Relaxed structures: amorphous SiO2/HfO2 with an oxide layer of 50% Mo and 50% Sr

Each slab has the added oxide between SiO2 below and HfO2 above. Learned potentials melted, quenched and relaxed it. DFT then relaxed only its middle, for up to 12 steps.

A slab (Hf24Mo4O112Si24Sr4), relaxed in r2SCAN:
168
Lattice="10.5 0 0 0 10.5 0 0 0 30" pbc="T T F"
O 3.967 4.629 5.173
O 3.258 1.998 5.409
O 1.226 3.705 5.465
O 4.621 7.228 5.506
Si 2.859 3.557 5.768
O 6.643 5.344 5.836
Si 5.016 5.669 5.92
O 9.648 1.973 6.237
O 9.304 4.615 6.216
O 6.356 9.007 6.171
O 3.869 9.921 6.225
O 8.404 7.239 6.274
Si 10.417 3.417 6.447
Si 4.815 8.59 6.44
O 8.76 9.915 6.398
Si 8.084 5.656 6.601
Si 3.644 0.997 6.655
Si 7.81 8.662 6.803
Si 8.967 0.831 7.186
O 5.014 1.647 7.244
O 2.965 3.715 7.38
O 4.716 5.544 7.498
O 7.546 1.38 7.744
O 2.458 1.23 7.798
O 0.539 3.223 7.966
O 4.599 8.04 7.97
O 8.011 5.58 8.23
O 2.336 6.853 8.154
Si 2.073 2.758 8.332
Si 6.07 1.26 8.391
Si 3.93 6.607 8.396
O 7.625 8.585 8.436
O 9.85 0.458 8.48
O 5.637 10.237 8.759
O 10.43 6.488 8.954
O 0.984 8.976 9.045
Si 1.227 7.4 9.2
Si 9.026 5.838 9.472
O 6.023 2.246 9.634
Si 6.577 9.181 9.572
Si 0.24 10.263 9.657
O 2.494 3.243 9.775
O 4.051 6.147 9.938
O 9.292 4.468 10.333
O 1.232 0.805 10.427
O 8.259 6.831 10.518
O 5.639 8.28 10.532
O 1.739 7.174 10.719
O 7.481 9.955 10.679
O 9.952 9.616 10.918
Si 5.921 2.562 11.204
Si 3.021 3.569 11.236
Si 3.087 6.457 11.216
O 4.598 3.461 11.381
O 7.19 3.462 11.618
Si 8.677 4.034 11.782
Si 8.611 9.653 11.778
O 2.678 5.023 11.855
Si 1.85 0.981 11.956
O 5.794 1.246 12.098
Si 7.957 6.788 12.114
Si 5.346 8.017 12.13
O 3.204 0.221 12.216
O 2.115 2.608 12.165
O 3.865 7.372 12.266
O 9.568 2.882 12.497
O 6.396 6.799 12.516
O 8.606 5.412 12.677
O 8.502 8.254 12.653
O 8.603 0.341 12.885
O 0.647 0.838 13.079
O 5.562 9.206 13.167
Si 9.68 1.478 13.314
Mo 4.76 0.705 13.637
O 0.794 5.785 13.661
O 4.088 2.26 13.915
Sr 2.274 3.735 14.409
O 6.059 0.712 14.812
O 3.506 10.355 14.802
O 9.395 1.797 14.88
O 4.689 4.567 15.006
Mo 0.64 6.542 15.197
O 3.877 7.219 15.204
O 1.342 8.169 15.215
Sr 7.039 9.097 15.28
O 9.411 6.472 15.708
Mo 4.883 5.977 15.968
O 6.633 6.511 16.093
Hf 3.162 9.006 16.066
O 1.645 5.481 16.189
O 1.019 2.606 16.406
Mo 9.813 2.208 16.666
O 8.85 3.661 17.043
O 4.969 8.965 17.061
O 8.523 8.526 17.312
Hf 8.263 6.569 17.434
O 9.412 0.749 17.5
O 4.233 5.526 17.53
O 2.021 9.642 17.483
Sr 1.726 4.221 18.301
O 9.822 5.826 18.616
Sr 5.345 3.674 18.703
O 7.22 5.257 18.724
O 3.32 2.562 18.875
O 10.367 2.817 18.949
O 7.35 2.542 19.036
O 6.992 7.675 19.002
O 3.448 7.697 19.06
Hf 5.206 8.899 19.072
Hf 8.739 4.013 19.331
O 0.034 8.381 19.294
Hf 8.588 9.178 19.278
Hf 1.957 9.169 19.366
O 6.712 10.229 19.497
O 3.871 10.215 19.767
O 1.488 0.366 20.269
O 1.688 5.597 20.276
O 9.031 0.311 20.378
Hf 3.334 1.554 20.486
O 5.111 5.374 20.519
Hf 10.451 6.7 20.512
Hf 7.158 1.385 20.575
Hf 0.052 1.671 20.618
Hf 6.889 6.414 20.616
Hf 3.445 6.512 20.684
O 5.276 2.242 20.936
O 8.74 5.412 20.871
O 5.273 7.917 21.021
O 8.625 7.983 20.989
O 1.731 2.752 21.141
O 8.753 2.773 21.106
O 1.796 7.971 21.129
O 3.489 1.532 22.724
O 6.986 1.534 22.722
O 10.484 1.532 22.719
O 3.488 6.782 22.722
O 6.982 6.783 22.724
O 10.487 6.781 22.72
O 3.49 4.059 22.915
O 6.983 4.06 22.916
O 10.488 4.057 22.915
O 3.489 9.309 22.915
O 6.985 9.311 22.914
O 10.487 9.309 22.914
Hf 1.739 2.943 23.202
Hf 5.236 2.942 23.206
Hf 8.736 2.944 23.204
Hf 1.737 8.195 23.201
Hf 5.237 8.192 23.205
Hf 8.736 8.195 23.203
Hf 3.489 0.278 24.306
Hf 6.987 0.28 24.306
Hf 10.488 0.282 24.304
Hf 3.489 5.529 24.306
Hf 6.986 5.528 24.308
Hf 10.488 5.529 24.303
O 1.733 1.575 24.676
O 5.241 1.573 24.682
O 8.739 1.573 24.679
O 1.74 4.381 24.73
O 5.235 4.379 24.737
O 8.736 4.379 24.73
O 1.734 6.823 24.673
O 5.237 6.822 24.68
O 8.739 6.82 24.674
O 1.739 9.633 24.727
O 5.238 9.63 24.733
O 8.736 9.631 24.73

A slab (Hf24Mo4O112Si24Sr4), relaxed in r2SCAN:
168
Lattice="10.5 0 0 0 10.5 0 0 0 30" pbc="T T F"
O 2.502 4.258 5.097
O 5.231 5.897 5.319
O 10.445 3.09 5.515
Si 3.899 4.96 5.746
O 7.493 2.953 5.94
O 7.966 6.501 5.975
Si 1.437 3.488 6.11
O 4.702 3.563 6.074
Si 9.06 3.06 6.455
Si 6.396 6.218 6.463
O 0.376 6.528 6.488
O 3.147 6.063 6.719
O 2.119 2.193 6.774
Si 6.14 3.351 6.823
Si 9.309 6.097 6.858
O 9.16 4.525 7.1
O 5.918 7.503 7.318
O 6.425 4.864 7.4
Si 1.668 5.991 7.409
O 9.197 1.808 7.489
O 1.319 4.409 7.47
O 5.834 2.175 7.893
O 3.481 0.656 8.139
O 5.696 10.062 8.057
Si 2.323 1.757 8.326
O 9.209 6.753 8.307
Si 6.169 8.598 8.478
Si 5.029 0.92 8.557
O 7.749 8.847 8.669
O 0.892 1.212 8.848
O 1.892 6.64 8.889
Si 9.854 1.72 8.971
O 2.972 2.787 9.426
Si 8.481 7.612 9.417
O 9.629 3.138 9.723
O 9.126 0.534 9.818
O 7.438 6.443 9.867
O 5.568 8.316 9.999
O 5.052 1.273 10.147
Si 1.714 6.117 10.425
O 0.317 5.325 10.57
O 9.261 8.399 10.6
Si 3.699 2 10.675
O 3.009 5.233 10.894
Si 9.819 4.114 11.02
Si 9.389 9.989 11.026
O 2.682 0.859 11.11
O 5.671 4.914 11.286
Si 7.101 5.707 11.265
O 1.705 7.431 11.362
O 8.379 4.744 11.535
O 0.395 10.136 11.543
Si 5.67 8.123 11.625
O 4.025 3.011 11.891
Si 4.172 4.657 11.854
O 4.232 7.557 12.071
Si 1.726 0.191 12.211
O 10.49 3.248 12.182
O 6.787 7.039 12.169
O 8.392 10.357 12.248
Si 2.723 7.906 12.525
O 5.992 9.469 12.456
O 2.589 9.47 12.8
O 1.423 1.308 13.311
Si 7.208 10.113 13.322
O 3.918 4.981 13.433
O 1.302 4.797 13.788
O 2.427 7.113 13.89
Mo 0.768 2.949 13.958
O 6.626 0.835 14.241
Si 2.633 5.569 14.329
O 7.793 9.31 14.63
Sr 4.611 2.539 14.678
O 9.813 2.666 14.799
O 1.022 9.429 15.042
O 6.534 3.815 15.055
O 3.552 0.386 15.308
O 1.921 2.826 15.301
Sr 9.627 8.031 15.769
O 2.977 5.441 15.88
Mo 2.441 9.739 16.027
Mo 7.151 0.089 16.097
Si 6.967 3.526 16.541
O 3.246 8.245 16.468
O 7.786 6.693 16.552
O 6.835 1.79 16.656
O 5.894 9.646 16.745
O 0.119 6.015 16.781
O 8.656 10.165 17.029
Sr 0.164 2.281 17.137
O 8.449 3.836 17.132
Sr 5.464 6.824 17.151
O 5.729 4.135 17.464
O 1.684 10.407 17.549
Hf 1.938 5.786 17.646
Hf 8.837 5.773 17.849
O 1.158 4.146 18.405
O 9.429 7.682 18.582
O 3.806 5.707 18.752
O 1.562 7.436 18.771
O 3.86 0.343 19.133
O 7.056 0.35 19.149
O 6.978 5.702 19.076
O 4.045 3.143 19.224
O 6.902 8.298 19.187
O 3.926 8.295 19.328
Hf 8.632 9.418 19.285
O 0.126 2.01 19.407
O 6.999 3.17 19.393
Hf 2.243 9.472 19.377
Mo 5.5 4.168 19.465
Hf 5.43 9.672 19.741
O 0.166 9.567 19.811
O 9.644 5.498 19.954
Hf 0.434 3.932 20.278
Hf 0.193 7.229 20.378
Hf 3.44 6.678 20.571
Hf 3.692 1.696 20.718
O 1.659 5.635 20.704
Hf 7.01 6.911 20.7
Hf 7.258 1.668 20.759
O 5.271 5.524 20.831
O 2.113 0.327 20.913
O 8.728 0.199 20.965
Hf 0.13 0.885 20.971
O 8.799 8 21.092
O 5.446 0.515 21.173
O 1.947 2.904 21.233
O 9.097 2.858 21.243
O 5.444 2.99 21.215
O 2.001 8.164 21.17
O 5.496 8.153 21.249
O 0.194 1.709 22.852
O 3.691 1.709 22.853
O 7.193 1.712 22.852
O 0.195 6.96 22.854
O 3.692 6.96 22.855
O 7.196 6.961 22.855
O 0.199 4.237 23.049
O 3.698 4.236 23.049
O 7.199 4.238 23.046
O 0.198 9.485 23.048
O 3.697 9.485 23.049
O 7.198 9.487 23.046
Hf 1.947 3.121 23.338
Hf 5.448 3.122 23.336
Hf 8.948 3.123 23.336
Hf 1.947 8.372 23.34
Hf 5.447 8.373 23.338
Hf 8.947 8.373 23.339
Hf 0.198 0.458 24.436
Hf 3.698 0.458 24.437
Hf 7.198 0.459 24.435
Hf 0.2 5.708 24.439
Hf 3.7 5.706 24.439
Hf 7.199 5.707 24.438
O 1.944 1.751 24.811
O 5.445 1.752 24.808
O 8.945 1.752 24.808
O 1.945 7.001 24.814
O 5.445 7.002 24.81
O 8.947 7.002 24.812
O 1.95 4.559 24.864
O 5.45 4.561 24.862
O 8.949 4.561 24.862
O 1.948 9.81 24.863
O 5.449 9.811 24.862
O 8.947 9.811 24.862

A slab (Hf24Mo4O112Si24Sr4), relaxed in r2SCAN:
168
Lattice="10.5 0 0 0 10.5 0 0 0 30" pbc="T T F"
O 4.016 4.548 5.357
O 9.2 5.596 5.429
O 5.059 8.904 5.438
O 1.372 5.433 5.476
O 3.246 7.139 5.537
O 6.581 5.103 5.563
O 7.426 7.683 5.602
O 5.934 2.507 5.721
O 7.062 10.428 5.675
O 8.515 2.015 5.824
O 2.529 9.743 5.815
Si 2.9 5.617 5.944
O 0.161 3.307 5.997
Si 5.436 4.038 6.028
Si 7.759 6.128 6.011
O 0.315 0.647 6.127
Si 3.629 8.592 6.108
Si 6.535 8.962 6.104
Si 0.003 4.905 6.15
Si 7.073 1.446 6.255
Si 9.963 1.967 6.527
Si 1.467 10.311 6.9
O 5.168 4.098 7.644
O 2.956 5.472 7.57
O 7.894 6.068 7.622
O 0.84 8.974 7.618
O 10.377 5.223 7.749
O 3.792 8.636 7.744
O 6.391 8.9 7.743
O 7.075 1.338 7.873
O 2.117 0.875 7.974
O 9.82 1.981 8.147
O 5.305 6.587 8.103
Si 4.356 5.309 8.368
O 4.625 1.343 8.452
Si 5.158 8.145 8.486
Si 9.157 5.873 8.602
Si 0.594 1.264 8.982
O 9.633 7.436 9.038
Si 6.139 1.733 9.068
Si 0.145 8.729 9.065
O 10.317 10.312 9.421
O 6.709 3.112 9.644
O 8.853 4.845 9.804
Si 4.122 0.845 9.918
O 3.24 10.022 9.943
O 4.21 5.016 9.977
O 5.208 8.266 10.085
O 0.959 2.113 10.233
O 1.172 8.371 10.295
O 5.768 0.767 10.393
Si 7.67 4.043 10.598
O 6.684 5.286 10.97
Si 2.245 9.319 11.017
O 3.534 1.806 11.087
Si 5.127 5.155 11.32
Si 4.798 8.129 11.656
O 1.67 0.037 11.946
O 8.098 3.172 11.852
O 3.204 8.378 11.878
Sr 10.131 1.911 12.126
O 4.836 6.544 12.1
O 8.393 10.396 12.217
Si 2.7 1.27 12.386
O 4.951 3.991 12.466
O 5.725 8.934 12.652
Sr 6.127 0.951 12.889
O 1.947 2.358 13.324
O 8.607 7.763 13.407
O 3.742 0.69 13.464
O 9.98 4.427 13.489
Mo 8.671 9.472 13.668
Si 5.249 4.142 14.105
O 10.336 10.15 14.229
O 8.588 2.107 14.293
O 6.879 4.554 14.284
Sr 6.245 7.137 14.265
Mo 8.661 3.822 14.449
Sr 1.969 5.404 14.464
O 4.385 5.332 14.691
O 3.092 8.028 14.661
O 4.962 2.688 14.759
O 7.407 9.878 14.799
Hf 3.059 1.819 15.162
Si 0.461 10.007 15.726
O 2.043 10.452 15.662
O 1.652 3.21 15.811
O 4.494 0.235 15.858
Mo 3.628 9.009 15.957
O 9.315 4.132 16.055
O 5.334 8.352 16.236
O 0.19 8.522 16.242
O 7.664 7.359 16.413
O 10.242 0.61 16.699
O 1.088 5.823 16.732
O 3.762 2.312 17.194
Hf 5.498 1.327 17.287
Hf 0.613 3.941 17.34
O 7.204 2.224 17.36
O 2.834 8.407 17.379
Mo 6.845 8.311 17.58
Hf 0.708 7.396 17.852
Si 0.303 0.694 18.219
O 5.796 10.009 18.274
O 1.244 1.98 18.381
O 8.278 8.999 18.477
O 2.164 4.294 18.646
O 1.014 9.78 18.574
O 9.431 3.677 18.68
O 6.043 7.21 18.652
O 9.86 6.448 18.887
O 9.535 0.903 19.232
Hf 3.171 2.447 19.169
Hf 7.964 2.379 19.182
O 5.247 1.871 19.268
O 1.847 7.332 19.606
O 3.214 0.504 19.877
Hf 9.103 5.109 20.235
Hf 2.1 9.275 20.244
Hf 5.387 0.035 20.281
Hf 8.751 9.821 20.325
O 7.343 0.797 20.369
Hf 2.284 5.32 20.359
O 4.092 6.062 20.378
O 7.629 3.642 20.654
O 7.511 6.266 20.654
Hf 5.744 6.959 20.725
O 3.422 3.571 20.796
O 4.109 8.855 20.818
O 6.949 8.914 20.846
O 0.386 4.392 20.884
O 0.157 9.176 20.892
O 2.045 5.11 22.468
O 5.547 5.111 22.468
O 9.045 5.11 22.467
O 2.044 10.363 22.48
O 5.547 10.361 22.478
O 9.043 10.362 22.483
O 2.045 2.582 22.667
O 5.543 2.583 22.668
O 9.043 2.583 22.669
O 2.045 7.836 22.672
O 5.544 7.835 22.671
O 9.045 7.835 22.673
Hf 0.295 3.697 22.949
Hf 7.293 3.697 22.95
Hf 3.794 3.696 22.951
Hf 0.295 8.95 22.965
Hf 3.795 8.948 22.962
Hf 7.294 8.949 22.963
Hf 2.044 1.113 24.062
Hf 5.544 1.111 24.061
Hf 9.043 1.115 24.063
Hf 2.044 6.358 24.054
Hf 5.544 6.358 24.054
Hf 9.044 6.357 24.054
O 0.294 5.062 24.424
O 3.795 5.062 24.425
O 7.297 5.063 24.424
O 0.295 10.316 24.439
O 3.798 10.314 24.436
O 7.292 10.316 24.439
O 0.294 2.258 24.479
O 3.792 2.256 24.482
O 7.292 2.258 24.48
O 0.294 7.502 24.483
O 3.793 7.502 24.484
O 7.292 7.503 24.483

A slab (Hf24Mo4O112Si24Sr4), relaxed in r2SCAN:
168
Lattice="10.5 0 0 0 10.5 0 0 0 30" pbc="T T F"
O 4.233 2.712 5.241
O 6.726 3.791 5.171
O 1.91 1.123 5.63
O 9.252 4.657 5.667
O 4.84 5.424 5.835
Si 5.255 3.833 5.856
O 0.233 6.815 5.984
O 0.331 9.541 6.006
Si 3.357 1.663 6.157
Si 7.985 3.82 6.199
O 4.16 0.255 6.385
O 8.288 2.269 6.517
O 8.543 8.26 6.46
Si 10.364 5.351 6.622
Si 10.164 8.204 6.619
Si 1.011 0.326 6.732
O 1.026 4.237 6.765
O 6.202 9.382 6.859
O 4.175 7.852 6.991
Si 4.406 6.244 7.2
Si 4.647 9.438 7.238
O 10.489 1.35 7.437
O 2.946 2.609 7.438
O 5.408 3.419 7.453
Si 7.622 9.087 7.513
O 7.623 4.59 7.589
O 3.037 5.492 7.591
Si 8.918 1.454 7.756
Si 2.288 4.052 7.766
O 8.337 10.475 7.849
O 1.908 10.267 7.956
O 9.9 5.67 8.155
O 10.433 8.205 8.233
Si 6.268 4.406 8.442
O 5.475 5.844 8.409
O 4.267 9.809 8.779
O 7.386 8.302 8.898
O 8.599 2.178 9.153
O 1.731 3.999 9.228
Si 10.288 6.881 9.161
Si 1.597 0.257 9.566
O 0.01 0.415 9.939
O 6.263 3.812 9.934
O 2.305 1.658 10.136
O 1.06 6.452 10.108
Si 3.896 9.227 10.227
O 9.178 7.179 10.302
O 4.016 7.617 10.341
Si 7.636 7.638 10.343
Si 9.53 1.67 10.435
Si 1.61 3.083 10.513
O 2.342 9.631 10.461
O 6.698 6.37 10.637
O 0.073 2.834 10.839
O 8.432 4.18 11.107
O 4.901 9.852 11.364
O 7.268 8.675 11.529
O 2.034 4.236 11.606
Mo 6.613 4.697 11.593
Si 1.334 5.769 11.556
O 8.75 1.324 11.802
O 4.694 5.353 11.796
Si 4.082 6.83 11.76
O 2.527 6.618 12.293
O 10.461 5.58 12.396
Si 5.941 8.99 12.404
Si 9.132 4.65 12.518
O 5.95 3.452 12.64
O 4.99 7.71 12.781
Sr 4.936 1.303 13.003
O 7.733 5.413 12.965
Si 9.323 1.723 13.316
O 2.799 2.057 13.441
O 0.336 1.2 13.455
O 9.373 3.362 13.453
O 6.233 9.915 13.641
Sr 3.428 4.317 13.75
O 8.388 1.077 14.42
Si 1.691 1.349 14.369
O 8.62 7.588 14.45
O 2.026 0.023 15.148
O 1.847 5.763 15.085
O 5.598 1.633 15.316
Hf 6.953 0.319 15.546
O 1.375 2.6 15.519
Mo 7.796 7.404 15.935
O 4.155 4.835 16.091
O 7.094 5.806 16.115
O 6.657 8.81 16.117
Mo 2.657 5.641 16.606
Sr 0.866 9.153 16.681
O 10.316 1.026 16.928
Sr 6.116 3.44 16.904
O 9.735 3.836 17.072
Mo 0.557 2.579 17.166
O 9.067 7.712 17.197
O 7.638 1.094 17.275
O 2.642 7.341 17.318
O 1.732 4.525 17.564
O 1.869 2.094 18.428
O 4.78 2.306 18.741
O 4.788 6.43 18.782
O 2.27 9.707 18.756
Hf 8.688 0.67 18.92
O 7.614 9.419 18.925
O 10.096 9.567 18.883
O 4.816 9.697 18.91
Hf 9.043 4.439 19.002
O 10.257 6.139 18.97
O 9.967 2.505 19.058
Hf 3.633 8.026 19.071
Hf 3.517 0.824 19.225
O 7.338 3.382 19.154
O 7.674 5.965 19.217
Hf 8.78 7.77 19.341
Hf 5.952 2.583 20.348
O 2.079 7.654 20.303
O 7.288 0.94 20.375
O 1.96 4.271 20.426
Hf 5.968 6.22 20.358
Hf 0.902 9.626 20.413
Hf 6.231 9.622 20.424
Hf 0.936 2.547 20.483
Hf 0.983 5.965 20.525
O 2.132 0.895 20.712
O 7.264 7.855 20.762
O 10.076 0.748 20.881
O 4.763 0.839 20.906
O 5.188 4.396 20.899
O 9.899 4.351 20.883
O 4.744 7.934 20.882
O 10.08 7.907 20.927
O 0.712 2.611 22.559
O 5.962 2.613 22.558
O 0.709 6.101 22.56
O 5.961 6.104 22.56
O 0.708 9.602 22.556
O 5.957 9.607 22.555
O 8.681 9.605 22.747
O 3.434 2.604 22.759
O 8.683 2.605 22.753
O 3.432 6.101 22.76
O 8.682 6.104 22.756
O 3.429 9.6 22.753
Hf 4.543 0.851 23.041
Hf 9.795 0.855 23.039
Hf 4.549 4.353 23.047
Hf 9.798 4.354 23.043
Hf 4.544 7.851 23.043
Hf 9.795 7.854 23.04
Hf 1.959 2.601 24.146
Hf 7.21 2.603 24.143
Hf 1.958 6.099 24.148
Hf 7.21 6.104 24.145
Hf 1.957 9.598 24.144
Hf 7.209 9.603 24.139
O 0.661 0.855 24.513
O 5.913 0.857 24.512
O 0.665 4.354 24.521
O 5.916 4.357 24.522
O 0.661 7.851 24.515
O 5.913 7.858 24.514
O 3.102 0.846 24.566
O 8.354 0.851 24.564
O 3.107 4.349 24.572
O 8.357 4.352 24.566
O 3.103 7.851 24.57
O 8.354 7.857 24.565

A slab (Hf24Mo4O112Si24Sr4), relaxed in r2SCAN:
168
Lattice="10.5 0 0 0 10.5 0 0 0 30" pbc="T T F"
O 2.177 1.953 5.005
O 4.917 3.121 5.267
O 10.025 1.533 5.423
O 7.594 2.522 5.519
O 1.139 9.95 5.525
O 7.888 10.375 5.652
Si 1.027 1.058 5.783
Si 3.613 2.255 5.778
O 4.228 0.771 5.952
O 7.317 7.693 6.049
Si 8.544 1.323 6.068
Si 6.32 3.353 6.104
O 6.665 4.953 6.111
O 0.892 7.412 6.263
O 9.104 5.886 6.384
O 3.289 8.769 6.403
O 0.946 4.78 6.606
Si 1.653 8.799 6.572
Si 7.544 6.204 6.691
Si 7.343 9.203 6.652
Si 0.102 6.146 6.913
Si 4.272 9.977 6.921
O 5.803 9.532 7.044
O 3.107 3.1 7.078
O 1.308 1.248 7.389
O 6.145 2.661 7.582
Si 2.081 4.221 7.613
O 8.712 1.345 7.712
O 8.376 9.32 7.932
O 3.034 5.487 7.969
O 1.35 9.315 8.114
O 3.615 0.023 8.306
O 7.179 6.339 8.27
Si 2.012 0.276 8.5
O 10.498 6.438 8.493
Si 8.544 0.18 8.836
Si 6.366 2.129 9.149
O 1.474 3.735 9.053
O 4.783 6.809 9.078
O 7.064 0.667 9.339
Si 3.3 6.299 9.356
Si 6.294 6.782 9.524
O 7.258 3.25 9.844
O 1.791 1.01 9.857
O 2.346 7.421 9.88
O 9.601 0.151 10.047
O 8.954 5.048 10.013
Si 10.123 6.137 10.036
O 6.579 8.27 10.098
O 5.11 1.925 10.227
Si 1.858 4.27 10.538
O 3.304 5.052 10.535
O 6.496 5.647 10.703
O 9.543 7.491 10.749
Si 7.676 4.475 10.78
O 0.755 5.381 10.959
Si 2.069 1.391 11.375
O 2.014 2.989 11.54
Si 6.057 8.636 11.62
Si 9.868 0.402 11.659
Si 5.031 1.125 11.658
O 3.453 0.676 11.809
Sr 2.505 8.698 11.793
O 5.888 10.26 11.759
O 0.971 0.438 12.079
O 4.739 7.855 12.054
O 9.34 1.793 12.17
Si 8.921 8.026 12.16
O 7.858 4.142 12.318
O 9.402 9.55 12.389
O 7.34 8.074 12.463
Sr 4.844 5.469 12.818
O 5.229 2.086 12.947
O 9.56 7.033 13.262
Hf 8.994 3.078 13.682
O 0.5 3.77 13.732
O 1.358 8.346 13.853
O 7.504 1.883 14.187
Si 5.988 2.316 14.405
O 2.879 4.965 14.468
O 5.848 3.961 14.577
O 8.449 4.983 14.681
O 6.08 6.505 14.735
Mo 0.06 7.581 14.738
Mo 1.546 4.09 15.147
O 0.454 5.994 15.396
Mo 6.974 5.241 15.531
O 9.331 8.545 15.547
O 2.267 2.549 15.646
O 9.555 2.726 15.661
O 5.437 1.671 15.757
O 1.266 8.391 16.406
O 4.104 8.054 16.575
Sr 7.305 8.829 16.928
O 7.102 3.798 16.963
O 1.273 4.341 17.046
O 7.459 6.322 16.977
Mo 2.63 8.14 17.423
Hf 9.172 2.308 17.486
O 4.175 3.674 17.6
Hf 5.725 2.237 17.689
O 7.518 1.051 17.787
O 0.534 1.7 17.786
O 3.996 1.117 17.93
Hf 2.402 2.516 17.887
O 2.217 6.704 18.546
O 9.318 3.984 18.614
Hf 7.554 5.197 18.689
O 2.596 9.418 18.684
Hf 0.52 5.119 18.785
O 9.449 6.496 18.769
O 5.636 6.326 18.915
O 8.853 9.256 18.997
O 5.796 9.388 19.11
O 6.149 3.796 19.294
O 2.26 4.034 19.311
Hf 4.342 4.647 19.364
Sr 0.443 0.081 19.527
Hf 7.518 0.083 19.83
Hf 4.123 0.164 19.77
O 5.773 1.39 19.879
O 2.463 1.494 19.901
O 9.037 1.491 19.984
Hf 5.689 7.682 20.44
Hf 9.17 7.658 20.398
O 0.731 5.904 20.645
O 7.631 5.987 20.6
Hf 2.225 7.538 20.568
O 3.9 6.112 20.724
O 0.518 8.496 20.671
O 3.908 8.725 20.741
O 7.429 8.632 20.93
O 4.134 3.494 21.257
O 0.502 3.372 21.482
O 7.554 3.331 21.611
O 7.42 0.783 21.793
O 0.577 0.904 21.829
O 4.068 0.876 21.774
Hf 2.212 2.309 21.862
Hf 9.307 2.311 21.927
Hf 5.829 2.355 21.95
O 2.269 6.792 22.393
O 5.771 6.791 22.388
O 9.284 6.787 22.392
Hf 0.541 5.254 22.592
Hf 4.041 5.257 22.59
Hf 7.546 5.255 22.59
O 2.29 4.268 23.089
O 5.791 4.271 23.087
O 9.29 4.264 23.097
O 2.274 9.362 23.07
O 5.78 9.363 23.058
O 9.274 9.358 23.073
Hf 0.52 10.46 23.617
Hf 4.021 10.463 23.607
Hf 7.523 10.462 23.619
O 2.28 1.298 23.772
O 5.779 1.298 23.774
O 9.281 1.294 23.79
Hf 2.277 7.694 24.199
Hf 5.778 7.699 24.194
Hf 9.28 7.691 24.2
O 0.531 6.44 24.337
O 4.031 6.444 24.331
O 7.531 6.446 24.328
O 0.526 8.88 24.919
O 4.033 8.885 24.91
O 7.52 8.883 24.919
